Relaxed surfaces of MnCa6O8 (Fm-3m)

Miller indices refer to the conventional cell with roughly a = 9.4 Å. A slab's termination, or an adsorbate's site, needn't be the most stable one. Unless it was free, the lattice is the bulk crystal's, which may come from another functional.

A (100) slab (24 Ca, 4 Mn and 32 O atoms), relaxed in r2SCAN with the first 30 atoms held:
60
Lattice="6.6267 0 0 0 6.6267 0 0 0 31.7938" pbc="T T F"
O 0 0 12.196
O 3.313 0 12.57
Ca 1.657 1.657 12.57
Ca 4.97 1.657 12.57
O 0 3.313 12.57
Ca 1.657 4.97 12.57
Ca 4.97 4.97 12.57
O 3.313 3.313 12.943
Ca 3.313 0 14.912
O 1.921 1.921 14.912
O 4.706 1.921 14.912
Ca 0 3.313 14.912
Mn 3.313 3.313 14.912
O 1.921 4.706 14.912
O 4.706 4.706 14.912
O 3.313 3.313 16.881
O 3.313 0 17.255
Ca 1.657 1.657 17.255
Ca 4.97 1.657 17.255
O 0 3.313 17.255
Ca 1.657 4.97 17.255
Ca 4.97 4.97 17.255
O 0 0 17.629
Mn 0 0 19.598
Ca 3.313 0 19.598
O 1.392 1.392 19.598
O 5.234 1.392 19.598
Ca 0 3.313 19.598
O 1.392 5.234 19.598
O 5.234 5.234 19.598
O 3.313 3.313 7.747
O 3.313 0 7.917
Ca 1.687 1.687 7.946
Ca 4.94 1.687 7.946
O 0 3.313 7.917
Ca 1.687 4.94 7.946
Ca 4.94 4.94 7.946
O 0 0 8.22
Mn 0 0 10.223
Ca 3.313 0 10.226
O 1.385 1.385 10.227
O 5.241 1.385 10.227
Ca 0 3.313 10.226
O 1.385 5.241 10.227
O 5.241 5.241 10.227
O 0 0 21.556
Ca 1.635 1.635 21.944
Ca 4.992 1.635 21.944
Ca 1.635 4.992 21.944
Ca 4.992 4.992 21.944
O 3.313 0 21.981
O 0 3.313 21.981
O 3.313 3.313 22.169
Mn 3.313 3.313 23.997
O 1.973 1.973 24.206
O 4.654 1.973 24.206
O 1.973 4.654 24.206
O 4.654 4.654 24.206
Ca 3.313 0 24.378
Ca 0 3.313 24.378

A (111) slab (24 Ca, 4 Mn and 32 O atoms), relaxed in r2SCAN:
60
Lattice="6.6267 0 0 0 11.4776 0 0 0 25.8412" pbc="T T F"
Ca 2.032 1.15 7.823
Ca 1.593 6.542 7.778
Ca 6.514 9.535 7.778
O 0.273 11.443 8.644
O 1.443 8.472 8.84
O 3.146 5.812 8.905
O 0.028 6.057 9.113
O 5.255 8.583 9.136
O 3.308 0.238 9.193
O 4.625 2.633 9.216
O 1.849 2.672 9.206
Ca 4.897 4.76 9.906
Ca 3.382 7.683 10.117
Ca 6.538 1.89 10.181
Mn 6.596 7.631 10.247
Mn 3.336 1.928 10.303
Ca 1.678 4.706 10.258
Ca 1.689 10.537 10.284
Ca 4.958 10.624 10.262
O 1.376 6.896 11.311
O 5.247 6.885 11.292
O 0.033 9.26 11.337
O 1.849 1.042 11.437
O 4.691 1.096 11.444
O 3.286 3.51 11.381
O 6.571 3.817 11.517
O 3.344 9.567 11.582
Ca 6.572 5.704 12.845
Ca 1.596 2.798 12.93
Ca 4.909 2.941 12.911
Ca 1.688 8.568 12.913
Ca 5.002 8.648 12.927
Ca 3.258 0.034 12.996
O 3.258 1.921 14.324
O 0.031 7.649 14.259
O 1.377 4.643 14.397
O 5.163 4.696 14.403
O 6.599 2.228 14.46
O 3.346 7.956 14.503
O 1.934 10.331 14.548
O 4.689 10.32 14.53
Mn 0.023 3.81 15.538
Ca 4.992 1.033 15.582
Ca 1.644 6.592 15.579
Ca 5.003 6.679 15.557
Mn 3.283 9.585 15.593
Ca 3.225 3.848 15.66
Ca 0.069 9.533 15.724
Ca 1.584 0.979 15.935
O 1.312 3.105 16.625
O 5.163 3.066 16.635
O 6.622 5.5 16.648
O 1.942 8.632 16.704
O 3.342 11.159 16.728
O 6.459 11.404 16.935
O 4.756 8.744 17
O 3.586 5.773 17.197
Ca 5.345 4.588 18.018
Ca 3.201 7.681 18.063
Ca 4.907 10.674 18.063

A (210) slab (36 Ca, 6 Mn and 48 O atoms), relaxed in r2SCAN with the first 32 atoms held:
90
Lattice="9.3715 0 0 4.6858 10.4775 0 0 0 27.0471" pbc="T T F"
O 9.372 2.43 11.155
O 9.372 9.597 11.701
O 1.969 4.191 12.035
O 7.403 4.191 12.035
Mn 9.372 4.191 12.035
Ca 7.029 9.43 12.035
Ca 11.714 9.43 12.035
O 4.686 9.262 12.37
O 9.372 5.952 12.916
O 2.343 1.048 13.083
Ca 4.686 1.048 13.083
O 7.029 1.048 13.083
Ca 9.372 1.048 13.083
Ca 7.029 6.286 13.083
Ca 11.714 6.286 13.083
O 4.686 6.621 13.25
O 9.372 3.31 13.797
Ca 2.343 3.143 14.131
Ca 7.029 3.143 14.131
Mn 4.686 8.382 14.131
O 6.655 8.382 14.131
O 12.088 8.382 14.131
O 4.686 2.976 14.465
O 4.686 10.143 15.012
Ca 2.343 0 15.179
Ca 7.029 0 15.179
O 2.343 5.239 15.179
Ca 4.686 5.239 15.179
O 7.029 5.239 15.179
Ca 9.372 5.239 15.179
O 4.686 0.334 15.346
O 4.686 7.501 15.892
O 9.372 1.276 7.755
Ca 2.212 1.095 7.933
Ca 7.159 1.095 7.933
O 2.937 6.394 7.927
O 6.435 6.394 7.927
O 4.686 0.907 8.187
Mn 4.686 6.513 8.301
Ca 4.686 3.037 8.936
O 2.36 3.065 8.948
O 7.012 3.065 8.948
Ca 9.372 3.136 8.911
O 4.686 8.15 8.943
Ca 7.108 8.349 8.872
Ca 11.635 8.349 8.872
O 9.372 8.699 9.116
O 4.686 5.384 9.706
Ca 7.072 5.194 9.838
Ca 11.671 5.194 9.838
O 7.39 10.45 9.876
Mn 9.372 10.455 9.877
O 11.353 10.45 9.876
O 9.372 5.082 10.262
O 4.686 1.765 10.823
Ca 2.338 2.09 11.003
Ca 7.033 2.09 11.003
O 7.032 7.335 10.959
Ca 9.372 7.336 11.018
O 11.711 7.335 10.959
Ca 4.686 7.357 11.11
O 2.738 2.102 16.197
Mn 4.686 2.106 16.203
O 6.633 2.102 16.197
Ca 6.967 7.373 16.182
Ca 11.776 7.373 16.182
O 9.372 7.258 16.427
O 4.686 3.861 17.123
Ca 2.346 4.247 17.375
Ca 7.026 4.247 17.375
O 7.039 9.404 17.401
O 11.704 9.404 17.401
Ca 4.686 9.468 17.411
Ca 9.372 9.489 17.37
O 9.372 4.592 17.503
O 4.686 1.227 18.014
Mn 9.372 6.452 18.05
Ca 2.267 1.143 18.21
Ca 7.105 1.143 18.21
O 7.496 6.327 18.169
O 11.247 6.327 18.169
O 9.372 1.131 18.353
O 9.372 7.952 19.155
O 2.37 3.061 19.314
Ca 4.686 3.095 19.266
O 7.001 3.061 19.314
Ca 9.372 3.096 19.329
Ca 6.873 8.026 19.343
Ca 11.87 8.026 19.343
O 4.686 8.24 19.311

A (311) slab (48 Ca, 8 Mn and 64 O atoms), relaxed in r2SCAN with the first 46 atoms held:
120
Lattice="11.4776 0 0 -3.8257 12.6891 0 0 0 26.3225" pbc="T T F"
O 0.305 1.546 11.155
O -0.804 5.225 11.155
O -1.608 7.891 11.155
O -2.717 11.569 11.155
Mn 1.913 0.577 11.748
Ca 7.652 0.577 11.748
Ca 0.956 3.749 11.748
Ca 6.695 3.749 11.748
Mn 0 6.921 11.748
Ca 5.739 6.921 11.748
Ca -0.956 10.094 11.748
Ca 4.782 10.094 11.748
O 2.717 2.273 12.342
O 1.608 5.952 12.342
O 0.804 8.618 12.342
O -0.305 12.296 12.342
O 7.652 5.768 12.455
O 5.739 12.112 12.455
O 8.455 2.55 12.793
O 6.543 8.894 12.793
Ca 4.782 1.442 13.161
Ca 10.521 1.442 13.161
Ca 9.565 4.614 13.161
Ca 2.869 7.787 13.161
Ca 8.608 7.787 13.161
Ca 7.652 10.959 13.161
O 1.109 0.334 13.529
O -0.804 6.679 13.529
O 0 3.461 13.868
O -1.913 9.805 13.868
O 6.848 0.611 13.98
O 6.044 3.277 13.98
O 4.935 6.955 13.98
O 4.131 9.621 13.98
Ca 1.913 2.307 14.574
Mn 7.652 2.307 14.574
Ca 0.956 5.479 14.574
Ca 6.695 5.479 14.574
Ca 0 8.652 14.574
Mn 5.739 8.652 14.574
Ca -0.956 11.824 14.574
Ca 4.782 11.824 14.574
O 9.259 1.338 15.168
O 8.455 4.004 15.168
O 7.346 7.682 15.168
O 6.543 10.348 15.168
Ca 8.833 4.439 7.625
Ca 1.307 10.72 7.593
Ca 7.016 10.762 7.595
O -2.592 9.843 7.878
O -0.862 3.42 8.008
O -1.829 6.295 8.276
O -3.74 12.622 8.294
O 3.082 9.844 8.356
O 2.278 12.439 8.393
O 5.119 3.515 8.451
O 4.247 6.118 8.481
Ca 0.671 2.091 8.831
Ca 6.721 2.012 8.913
Ca 4.826 8.221 8.902
Ca -1.289 8.338 8.872
Ca 0.03 5.225 8.962
Ca -1.902 11.625 9.015
Mn 5.607 5.134 9.15
Mn 3.754 11.488 9.162
O 0.101 10.4 9.438
O 5.427 10.579 9.371
O 7.421 4.2 9.452
O 8.35 0.406 9.573
O 6.478 6.817 9.611
O 1.812 3.986 9.695
O 2.741 0.818 9.972
O 0.79 7.191 9.955
Ca 3.72 2.881 10.16
Ca 2.814 5.97 10.252
Ca 8.563 6.079 10.279
Ca 1.866 9.119 10.33
Ca 6.673 12.494 10.268
Ca 0.917 12.436 10.375
O 4.883 4.891 10.813
O 2.99 11.232 10.781
O 5.767 1.7 10.999
O 3.834 8.089 10.999
O 3.817 1.114 15.321
O 1.9 7.505 15.327
O 2.79 4.256 15.513
O 0.866 10.599 15.536
Ca 5.759 0.059 15.947
Ca 2.963 9.453 15.996
Ca 8.591 9.539 16.037
Ca -0.945 3.268 16.061
Ca 3.911 6.3 16.065
Ca 4.878 3.23 16.163
O 6.827 2.051 16.352
O 4.932 8.441 16.365
O 5.849 5.212 16.626
O 0.414 4.982 16.711
O -1.457 11.294 16.75
O 1.033 2.256 16.9
O -0.786 8.713 16.928
O 3.735 11.491 16.887
Mn 2.056 4.062 17.18
Mn 0.086 10.392 17.154
Ca 8.565 0.945 17.307
Ca 2.858 0.853 17.409
Ca 0.985 7.061 17.422
Ca 6.631 7.216 17.367
Ca 7.874 4.255 17.473
Ca 6.01 10.556 17.463
O 2.644 5.634 17.844
O 3.36 2.983 17.869
O 0.787 12.001 17.926
O 9.51 2.789 18.041
O 7.624 9.145 18.034
O 1.551 9.394 17.97
O 8.385 6.233 18.314
O 6.293 12.51 18.443
Ca -0.303 1.656 18.704
Ca -2.183 8.034 18.732
Ca 2.545 11.11 18.731
